Relaxed structures: R-3m KNdTe2(10-14) on Fd-3m Si(110)

3 cells of KNdTe2(10-14) on 6 of Si(110), with [20-2-1] along [1-1-1]; the film is strained by −3.0% and −3.5% in the plane and +1.3% along its normal. The learned potential PET-MAD placed the film on the substrate, for up to three pairs of terminations. DFT then relaxed up to 6 Å on each side of the interface, with the rest of the substrate held and the rest of the film rigid, and the same atoms of each slab alone.

The interface (12 H, 21 K, 21 Nd, 144 Si and 42 Te atoms), relaxed in r2SCAN+rVV10:
240
Lattice="7.6806 5.431 0 -7.6806 10.862 0 0 0 60.48" pbc="T T F"
H 0.008 2.223 7.199
H -1.909 4.58 7.198
H 1.932 4.58 7.198
H 5.772 4.58 7.198
H -3.832 7.654 7.199
H 0.008 7.654 7.199
H 3.848 7.654 7.199
H -5.749 10.012 7.198
H -1.909 10.011 7.198
H 1.932 10.011 7.198
H -3.832 13.085 7.199
H 0.008 13.085 7.199
Si 0.008 1.355 8.415
Si -1.913 5.451 8.414
Si 1.927 5.451 8.414
Si 5.768 5.451 8.414
Si -3.832 6.786 8.415
Si 0.008 6.786 8.415
Si 3.849 6.786 8.415
Si -5.753 10.882 8.414
Si -1.913 10.882 8.414
Si 1.928 10.882 8.414
Si -3.832 12.217 8.415
Si 0.008 12.217 8.415
Si 0.006 2.723 10.315
Si 3.846 2.723 10.315
Si -1.913 4.077 10.313
Si 1.927 4.077 10.313
Si 5.767 4.077 10.313
Si -3.834 8.154 10.315
Si 0.006 8.154 10.315
Si 3.846 8.154 10.315
Si -5.754 9.508 10.313
Si -1.914 9.508 10.313
Si 1.927 9.508 10.313
Si 0.006 13.585 10.315
Si 0.004 1.359 12.227
Si -1.918 5.435 12.228
Si 1.922 5.435 12.228
Si 5.763 5.435 12.228
Si -3.836 6.79 12.227
Si 0.004 6.79 12.227
Si 3.844 6.79 12.227
Si -5.758 10.866 12.228
Si -1.918 10.866 12.228
Si 1.922 10.866 12.228
Si -3.836 12.221 12.227
Si 0.004 12.221 12.227
Si 0 2.716 14.142
Si 3.84 2.716 14.142
Si -1.92 4.073 14.142
Si 1.92 4.073 14.142
Si 5.76 4.073 14.142
Si -3.84 8.147 14.142
Si 0 8.146 14.142
Si 3.84 8.146 14.142
Si -5.76 9.504 14.142
Si -1.92 9.504 14.142
Si 1.92 9.504 14.142
Si 0 13.578 14.142
Si 0 1.358 16.062
Si -1.92 5.431 16.062
Si 1.92 5.431 16.062
Si 5.76 5.431 16.062
Si -3.84 6.789 16.062
Si 0 6.789 16.062
Si 3.84 6.789 16.062
Si -5.76 10.862 16.062
Si -1.92 10.862 16.062
Si 1.92 10.862 16.062
Si -3.84 12.22 16.062
Si 0 12.22 16.062
Si 0 2.716 17.982
Si 3.84 2.715 17.982
Si -1.92 4.073 17.982
Si 1.92 4.073 17.982
Si 5.76 4.073 17.982
Si -3.84 8.147 17.982
Si 0 8.146 17.982
Si 3.84 8.146 17.982
Si -5.76 9.504 17.982
Si -1.92 9.504 17.982
Si 1.92 9.504 17.982
Si 0 13.578 17.982
Si 0 1.358 19.902
Si -1.92 5.431 19.902
Si 1.92 5.431 19.902
Si 5.76 5.431 19.902
Si -3.84 6.789 19.902
Si 0 6.789 19.902
Si 3.84 6.789 19.902
Si -5.76 10.862 19.902
Si -1.92 10.862 19.902
Si 1.92 10.862 19.902
Si -3.84 12.22 19.902
Si 0 12.22 19.902
Si 0 2.716 21.822
Si 3.84 2.715 21.822
Si -1.92 4.073 21.822
Si 1.92 4.073 21.822
Si 5.76 4.073 21.822
Si -3.84 8.147 21.822
Si 0 8.146 21.822
Si 3.84 8.146 21.822
Si -5.76 9.504 21.822
Si -1.92 9.504 21.822
Si 1.92 9.504 21.822
Si 0 13.578 21.822
Si 0 1.358 23.742
Si -1.92 5.431 23.742
Si 1.92 5.431 23.742
Si 5.76 5.431 23.742
Si -3.84 6.789 23.742
Si 0 6.789 23.742
Si 3.84 6.789 23.742
Si -5.76 10.862 23.742
Si -1.92 10.862 23.742
Si 1.92 10.862 23.742
Si -3.84 12.22 23.742
Si 0 12.22 23.742
Si 3.815 2.743 25.648
Si -5.748 9.465 25.613
Si -0.022 2.707 25.679
Si -1.916 4.101 25.688
Si 1.884 4.099 25.717
Si 5.747 4.073 25.667
Si -3.819 8.124 25.672
Si 0.009 8.138 25.689
Si 3.847 8.171 25.664
Si -1.906 9.494 25.662
Si 1.918 9.513 25.671
Si -0.005 13.585 25.651
Si -5.772 10.803 27.501
Si -3.84 12.176 27.489
Si 0.024 1.328 27.588
Si -1.92 5.443 27.635
Si 5.747 5.446 27.612
Si -3.832 6.819 27.63
Si 3.811 6.777 27.6
Si -1.908 10.898 27.556
Si 1.971 10.857 27.596
Si 0.039 12.207 27.579
Si 1.879 5.489 27.676
Si -0.037 6.845 27.677
Si 3.813 8.547 29.08
Si 0.108 13.847 29.243
Si -2.078 14.556 29.152
Si 1.939 3.912 29.424
Si -1.814 4.023 29.514
Si -0.006 8.346 29.521
Si -2.055 9.536 29.46
Si 0.068 2.532 29.583
Si -3.927 8.133 29.561
Si -5.675 9.727 29.596
Si -3.977 13.274 29.568
Si 1.911 9.73 29.662
Te -2.446 10.893 31.658
Te -0.126 7.316 31.88
Nd -5.792 11.721 31.863
Te 2.42 4.122 32.043
Nd -0.706 4.149 32.272
K 3.252 7.274 32.478
Nd -3.232 7.96 32.547
K 0.758 10.732 32.648
K -1.927 14.168 32.641
Te 6.511 6.547 32.759
Te 4.035 10.403 32.828
Te 1.434 14.033 32.772
Te -5.404 11.849 35.28
Te -0.326 4.572 35.506
Te -2.877 8.216 35.681
Nd -0.79 1.493 35.84
K 2.976 4.213 35.906
Nd -3.389 5.102 35.914
K 0.448 7.825 35.89
Nd -5.962 8.801 35.871
K -2.142 11.45 35.973
Te 3.774 7.454 36.065
Te 1.191 11.108 36.088
Te -1.371 14.701 36.091
Te -0.725 1.558 39.072
Te -3.285 5.178 39.072
Te -5.846 8.799 39.072
K 0.008 4.83 39.245
Nd 3.85 7.541 39.245
K -2.552 8.45 39.245
Nd 1.29 11.162 39.245
K -5.112 12.071 39.245
Nd -1.27 14.783 39.245
Te 3.307 4.478 39.421
Te 0.746 8.099 39.421
Te -1.814 11.72 39.421
Te 3.95 7.579 42.447
Te 1.39 11.2 42.447
Te -1.17 14.82 42.447
K -0.437 1.799 42.62
Nd 3.405 4.511 42.62
K -2.998 5.42 42.62
Nd 0.845 8.132 42.62
K -5.558 9.041 42.62
Nd -1.716 11.752 42.62
Te 0.301 5.069 42.796
Te -2.259 8.69 42.796
Te -4.819 12.31 42.796
Te 3.505 4.548 45.821
Te 0.945 8.169 45.821
Te -1.616 11.79 45.821
Nd 0.399 5.101 45.995
K 4.238 7.821 45.995
Nd -2.161 8.722 45.995
K 1.678 11.441 45.995
Nd -4.721 12.343 45.995
K -0.883 15.062 45.995
Te -0.144 2.038 46.171
Te -2.704 5.659 46.171
Te -5.264 9.28 46.171
Te 0.407 5.127 49.266
Te -2.153 8.748 49.266
Te -4.713 12.368 49.266
Nd -0.121 2.035 49.423
K 3.695 4.734 49.448
Nd -2.681 5.656 49.423
K 1.135 8.354 49.448
Nd -5.241 9.277 49.423
K -1.426 11.975 49.448
Te 4.436 7.974 49.463
Te 1.876 11.594 49.463
Te -0.685 15.215 49.463
Nd 4.369 7.928 52.611
Nd 1.808 11.549 52.611
Nd -0.752 15.169 52.611
Te -0.179 1.997 52.682
Te -2.739 5.617 52.682
Te -5.3 9.238 52.682
K 0.62 5.277 52.845
K -1.941 8.897 52.845
K -4.501 12.518 52.845
Te 3.948 4.912 53.107
Te 1.388 8.533 53.107
Te -1.173 12.153 53.107

The strained slab of R-3m KNdTe2(10-14) alone (21 K, 21 Nd and 42 Te atoms), relaxed in r2SCAN+rVV10:
84
Lattice="7.6806 5.431 0 -7.6806 10.862 0 0 0 34.56" pbc="T T F"
Te 2.665 3.996 6.9
Te 0.104 7.617 6.9
Te -2.455 11.238 6.903
K 3.474 7.284 7.02
K 0.914 10.905 7.021
K -1.647 14.525 7.025
Te -0.834 1.522 7.322
Te -3.394 5.143 7.321
Te -5.954 8.764 7.321
Nd -0.294 4.62 7.438
Nd -2.854 8.241 7.438
Nd -5.414 11.861 7.438
Nd -0.909 1.469 10.518
K 2.978 4.219 10.475
Te -0.358 4.574 10.499
Nd -3.469 5.089 10.518
K 0.418 7.84 10.474
Te -2.918 8.195 10.499
Nd -6.029 8.71 10.518
K -2.142 11.46 10.478
Te -5.478 11.816 10.499
Te 3.716 7.455 10.678
Te 1.156 11.076 10.678
Te -1.404 14.697 10.678
Te -0.844 1.493 13.723
Te -3.404 5.114 13.723
Te -5.964 8.735 13.723
K -0.111 4.765 13.897
Nd 3.732 7.477 13.897
K -2.671 8.386 13.897
Nd 1.171 11.098 13.897
K -5.231 12.007 13.897
Nd -1.389 14.718 13.897
Te 3.188 4.414 14.073
Te 0.628 8.035 14.073
Te -1.932 11.655 14.073
Te 3.832 7.515 17.098
Te 1.271 11.135 17.098
Te -1.289 14.756 17.098
K -0.556 1.735 17.271
Nd 3.286 4.447 17.272
K -3.116 5.356 17.271
Nd 0.726 8.067 17.272
K -5.676 8.976 17.271
Nd -1.834 11.688 17.272
Te 0.183 5.004 17.448
Te -2.378 8.625 17.448
Te -4.938 12.246 17.448
Te 3.386 4.484 20.473
Te 0.826 8.105 20.473
Te -1.734 11.726 20.473
Nd 0.281 5.037 20.647
K 4.119 7.756 20.646
Nd -2.279 8.658 20.647
K 1.559 11.377 20.646
Nd -4.84 12.278 20.647
K -1.001 14.998 20.646
Te -0.263 1.974 20.822
Te -2.823 5.595 20.822
Te -5.383 9.215 20.822
Te 0.289 5.063 23.918
Te -2.271 8.683 23.918
Te -4.832 12.304 23.918
Nd -0.239 1.971 24.075
K 3.576 4.67 24.1
Nd -2.799 5.592 24.075
Te 4.317 7.909 24.115
K 1.016 8.29 24.1
Nd -5.359 9.212 24.075
Te 1.757 11.53 24.115
K -1.544 11.911 24.1
Te -0.803 15.151 24.115
Te -0.298 1.932 27.334
Te -2.858 5.553 27.334
Nd 4.25 7.864 27.262
Te -5.418 9.174 27.334
Nd 1.69 11.484 27.262
Nd -0.87 15.105 27.262
K 0.501 5.212 27.497
K -2.059 8.833 27.497
K -4.619 12.454 27.497
Te 3.829 4.848 27.759
Te 1.269 8.468 27.759
Te -1.291 12.089 27.759
